Relaxed crystal structures

HoBi2O4Br (P4/mmm), relaxed in r2SCAN+rVV10:
{"group": "P4/mmm", "cell": {"a": 3.86, "c": 9.142}, "sites": [["Ho", "1a", 0, 0, 0], ["Bi", "2h", 0.5, 0.5, 0.2702], ["O", "4i", 0, 0.5, 0.1488], ["Br", "1b", 0, 0, 0.5]]}

Bi3GaO6 (R3), relaxed in r2SCAN+rVV10:
{"group": "R3", "cell": {"a": 5.884, "c": 14.3}, "sites": [["Bi", "3a", 0, 0, 0], ["Bi", "3a", 0, 0, 0.5009], ["Bi", "3a", 0, 0, 0.7273], ["Ga", "3a", 0, 0, 0.2168], ["O", "9b", 0.2656, 0.0219, 0.1167], ["O", "9b", 0.2536, 0.3373, 0.2773]]}

SbBO3 (R3m), relaxed in r2SCAN+rVV10:
{"group": "R3m", "cell": {"a": 5.131, "c": 8.271}, "sites": [["Sb", "3a", 0, 0, 0], ["B", "3a", 0, 0, 0.4693], ["O", "9b", 0.1791, 0.8209, 0.1481]]}
